Relaxed structures: Fm-3m Cu(111) on P63/m Nb3S4(11-20)

20 cells of Cu(111) on 2 of Nb3S4(11-20), with [2-31] along [0001]; the film is strained by +3.9% and −2.0% in the plane and −0.4% along its normal. The learned potential PET-MAD placed the film on the substrate, for up to three pairs of terminations. DFT then relaxed up to 6 Å on each side of the interface, with the rest of the substrate held and the rest of the film rigid, and the same atoms of each slab alone.

The interface (Cu120Nb36S48), relaxed in r2SCAN+rVV10:
204
Lattice="6.7696 0 0 0 16.6042 0 0 0 40.32" pbc="T T F"
S 0.848 2.362 7.362
S 4.233 2.362 7.362
S 0.849 15.74 7.911
S 4.234 15.74 7.911
Nb 2.542 0.853 8.388
Nb 5.927 0.853 8.388
S 0.846 11.678 8.466
S 4.231 11.678 8.466
Nb 2.54 3.861 8.772
Nb 5.925 3.861 8.772
S 0.847 5.621 9.201
S 4.232 5.621 9.201
Nb 0.847 13.849 9.487
Nb 4.231 13.849 9.487
Nb 2.541 11.657 10.231
Nb 5.925 11.657 10.231
S 2.537 8.831 10.367
S 5.922 8.831 10.367
S 2.539 2.084 10.466
S 5.923 2.084 10.466
Nb 0.848 3.867 10.979
Nb 4.232 3.867 10.979
S 2.539 13.956 11.202
S 5.923 13.956 11.202
Nb 0.846 7.393 11.47
Nb 4.231 7.393 11.47
S 2.536 5.509 12.132
S 5.921 5.509 12.132
S 0.843 11.104 12.133
S 4.227 11.104 12.133
Nb 2.538 9.233 12.819
Nb 5.923 9.233 12.819
S 0.846 2.863 13.284
S 4.231 2.863 13.284
Nb 2.539 12.575 13.429
Nb 5.923 12.575 13.429
S 0.846 7.825 13.946
S 4.231 7.825 13.946
Nb 0.846 5.208 14.109
Nb 4.231 5.208 14.109
S 0.846 14.219 14.111
S 4.231 14.219 14.111
Nb 2.539 3.094 15.049
Nb 5.923 3.094 15.049
S 2.539 10.688 15.047
S 5.923 10.688 15.047
S 2.539 0.477 15.213
S 5.923 0.477 15.213
Nb 0.846 12.332 15.73
Nb 4.231 12.332 15.73
S 2.539 5.439 15.874
S 5.923 5.439 15.874
Nb 0.846 15.678 16.304
Nb 4.228 15.681 16.303
S 0.839 2.749 16.946
S 4.231 2.749 16.944
S 2.54 13.834 17.013
S 5.917 13.842 17.02
Nb 2.532 0.958 17.636
Nb 5.92 0.955 17.641
Nb 2.53 4.248 18.099
Nb 5.918 4.274 18.108
S 0.803 11.255 18.334
S 4.255 11.275 18.321
S 0.857 5.974 18.676
S 4.21 5.974 18.659
S 0.845 16.19 18.748
S 4.222 16.195 18.749
Nb 0.852 13.62 19.006
Nb 4.211 13.634 19.037
S 2.518 2.404 19.869
S 5.909 2.434 19.858
S 2.511 9.153 20.057
Nb 2.551 11.607 20.057
Nb 5.893 11.653 20.123
Nb 4.187 4.13 20.335
Nb 0.849 4.139 20.351
Nb 1.06 7.419 20.705
Nb 3.994 7.418 20.669
S 5.9 9.091 20.678
S 5.935 14.068 20.744
S 2.51 13.996 20.786
S 5.894 5.749 21.326
S 2.546 5.641 21.415
Cu 2.326 9.632 22.428
Cu 6.674 10.453 22.617
Cu 4.258 11.288 22.67
Cu 1.88 12.057 22.727
Cu 6.28 12.882 22.74
Cu 5.639 1.307 22.809
Cu 3.275 2.071 22.753
Cu 3.9 13.732 22.798
Cu 1.596 14.641 22.838
Cu 5.964 15.418 22.752
Cu 1.22 0.488 22.862
Cu 5.376 3.779 22.916
Cu 4.707 8.847 22.892
Cu 3.603 16.252 22.865
Cu 0.921 2.919 22.989
Cu 0.654 5.473 23.064
Cu 2.648 7.239 23.061
Cu 0.299 8.041 23.111
Cu 3.005 4.431 23.152
Cu 4.984 6.391 23.19
Cu 3.635 9.985 24.804
Cu 1.27 10.768 24.759
Cu 5.666 11.607 24.78
Cu 3.298 12.44 24.828
Cu 0.934 13.258 24.82
Cu 5.337 14.083 24.826
Cu 0.595 15.725 24.849
Cu 5.014 16.572 24.846
Cu 2.622 0.792 24.869
Cu 0.223 1.609 24.92
Cu 4.636 2.483 24.854
Cu 2.985 14.905 24.887
Cu 2.283 3.236 25.036
Cu 6.733 4.132 24.986
Cu 2.052 5.804 25.041
Cu 4.067 7.535 25.035
Cu 1.693 8.357 25
Cu 6.04 9.183 24.964
Cu 4.404 4.97 25.059
Cu 6.465 6.653 25.075
Cu 6.423 0.294 26.936
Cu 4.062 1.149 26.912
Cu 6.081 2.795 26.942
Cu 5.064 10.326 26.919
Cu 2.691 11.134 26.879
Cu 0.325 11.952 26.883
Cu 4.731 12.783 26.9
Cu 2.357 13.601 26.922
Cu 6.76 14.427 26.915
Cu 4.404 15.267 26.92
Cu 2.028 16.077 26.923
Cu 1.675 1.939 26.969
Cu 3.735 3.631 26.988
Cu 1.377 4.47 27.001
Cu 5.803 5.305 27.018
Cu 3.442 6.159 27.012
Cu 1.086 6.999 27.013
Cu 5.472 7.829 27.009
Cu 3.09 8.674 26.982
Cu 0.699 9.501 26.956
Cu 1.092 0.671 28.992
Cu 5.492 1.502 28.992
Cu 3.123 2.332 28.992
Cu 0.753 3.162 28.992
Cu 5.153 3.992 28.992
Cu 2.784 4.822 28.992
Cu 0.415 5.653 28.992
Cu 4.815 6.483 28.992
Cu 2.446 7.313 28.992
Cu 0.076 8.143 28.992
Cu 4.476 8.973 28.992
Cu 2.107 9.804 28.992
Cu 6.507 10.634 28.992
Cu 4.138 11.464 28.992
Cu 1.769 12.294 28.992
Cu 6.169 13.124 28.992
Cu 3.799 13.955 28.992
Cu 1.43 14.785 28.992
Cu 5.83 15.615 28.992
Cu 3.461 16.445 28.992
Cu 4.882 0.181 31.014
Cu 2.513 1.011 31.014
Cu 0.143 1.841 31.014
Cu 4.543 2.671 31.014
Cu 2.174 3.502 31.014
Cu 6.574 4.332 31.014
Cu 4.205 5.162 31.014
Cu 1.836 5.992 31.014
Cu 6.236 6.822 31.014
Cu 3.866 7.653 31.014
Cu 1.497 8.483 31.014
Cu 5.897 9.313 31.014
Cu 3.528 10.143 31.014
Cu 1.159 10.973 31.014
Cu 5.559 11.804 31.014
Cu 3.19 12.634 31.014
Cu 0.82 13.464 31.014
Cu 5.22 14.294 31.014
Cu 2.851 15.124 31.014
Cu 0.482 15.955 31.014
Cu 6.302 0.517 33.025
Cu 3.933 1.347 33.025
Cu 1.564 2.177 33.025
Cu 5.964 3.007 33.025
Cu 3.595 3.838 33.025
Cu 1.225 4.668 33.025
Cu 5.625 5.498 33.025
Cu 3.256 6.328 33.025
Cu 0.887 7.159 33.025
Cu 5.287 7.989 33.025
Cu 2.918 8.819 33.025
Cu 0.548 9.649 33.025
Cu 4.949 10.479 33.025
Cu 2.579 11.309 33.025
Cu 0.21 12.14 33.025
Cu 4.61 12.97 33.025
Cu 2.241 13.8 33.025
Cu 6.641 14.63 33.025
Cu 4.271 15.46 33.025
Cu 1.902 16.291 33.025

The strained slab of Fm-3m Cu(111) alone (Cu120), relaxed in r2SCAN+rVV10:
120
Lattice="6.7696 0 0 0 16.6042 0 0 0 24" pbc="T T F"
Cu 1.231 0.473 6.958
Cu 5.631 1.304 6.957
Cu 3.262 2.133 6.958
Cu 0.894 2.964 6.957
Cu 5.296 3.794 6.959
Cu 2.928 4.625 6.957
Cu 0.558 5.454 6.959
Cu 4.957 6.286 6.957
Cu 2.586 7.116 6.959
Cu 0.216 7.946 6.957
Cu 4.616 8.776 6.958
Cu 2.246 9.605 6.958
Cu 6.646 10.436 6.957
Cu 4.277 11.266 6.958
Cu 1.909 12.096 6.959
Cu 6.31 12.928 6.958
Cu 3.94 13.757 6.959
Cu 1.57 14.587 6.959
Cu 5.97 15.418 6.958
Cu 3.6 16.247 6.959
Cu 2.65 0.81 8.971
Cu 0.281 1.641 8.969
Cu 4.682 2.473 8.97
Cu 2.313 3.301 8.969
Cu 6.714 4.131 8.971
Cu 4.345 4.963 8.969
Cu 1.976 5.791 8.971
Cu 6.377 6.623 8.97
Cu 4.007 7.453 8.97
Cu 1.637 8.282 8.97
Cu 6.037 9.113 8.97
Cu 3.667 9.943 8.97
Cu 1.297 10.773 8.97
Cu 5.697 11.605 8.97
Cu 3.328 12.433 8.97
Cu 0.959 13.264 8.97
Cu 5.359 14.096 8.97
Cu 2.99 14.924 8.97
Cu 0.621 15.755 8.971
Cu 5.02 16.587 8.969
Cu 6.436 0.324 10.99
Cu 4.067 1.155 10.99
Cu 1.696 1.984 10.989
Cu 6.097 2.814 10.99
Cu 3.727 3.646 10.989
Cu 1.358 4.474 10.99
Cu 5.759 5.305 10.989
Cu 3.391 6.136 10.99
Cu 1.022 6.965 10.99
Cu 5.422 7.795 10.99
Cu 3.053 8.625 10.99
Cu 0.683 9.454 10.99
Cu 5.083 10.285 10.99
Cu 2.713 11.116 10.99
Cu 0.343 11.946 10.99
Cu 4.743 12.777 10.99
Cu 2.375 13.607 10.989
Cu 0.005 14.437 10.99
Cu 4.406 15.268 10.989
Cu 2.037 16.098 10.991
Cu 1.084 0.663 13.009
Cu 5.484 1.494 13.009
Cu 3.115 2.324 13.009
Cu 0.746 3.154 13.009
Cu 5.146 3.984 13.009
Cu 2.776 4.814 13.009
Cu 0.407 5.645 13.009
Cu 4.807 6.475 13.009
Cu 2.438 7.305 13.009
Cu 0.069 8.135 13.009
Cu 4.469 8.965 13.009
Cu 2.099 9.796 13.009
Cu 6.5 10.626 13.009
Cu 4.13 11.456 13.009
Cu 1.761 12.286 13.009
Cu 6.161 13.117 13.009
Cu 3.792 13.947 13.009
Cu 1.423 14.777 13.009
Cu 5.823 15.607 13.009
Cu 3.453 16.437 13.009
Cu 4.874 0.173 15.031
Cu 2.505 1.003 15.031
Cu 0.136 1.833 15.031
Cu 4.536 2.663 15.031
Cu 2.166 3.494 15.031
Cu 6.567 4.324 15.031
Cu 4.197 5.154 15.031
Cu 1.828 5.984 15.031
Cu 6.228 6.814 15.031
Cu 3.859 7.645 15.031
Cu 1.49 8.475 15.031
Cu 5.89 9.305 15.031
Cu 3.52 10.135 15.031
Cu 1.151 10.966 15.031
Cu 5.551 11.796 15.031
Cu 3.182 12.626 15.031
Cu 0.812 13.456 15.031
Cu 5.213 14.286 15.031
Cu 2.843 15.117 15.031
Cu 0.474 15.947 15.031
Cu 6.295 0.509 17.043
Cu 3.925 1.339 17.043
Cu 1.556 2.169 17.043
Cu 5.956 2.999 17.043
Cu 3.587 3.83 17.043
Cu 1.218 4.66 17.043
Cu 5.618 5.49 17.043
Cu 3.248 6.32 17.043
Cu 0.879 7.151 17.043
Cu 5.279 7.981 17.043
Cu 2.91 8.811 17.043
Cu 0.54 9.641 17.043
Cu 4.941 10.471 17.043
Cu 2.571 11.302 17.043
Cu 0.202 12.132 17.043
Cu 4.602 12.962 17.043
Cu 2.233 13.792 17.043
Cu 6.633 14.622 17.043
Cu 4.264 15.453 17.043
Cu 1.894 16.283 17.043
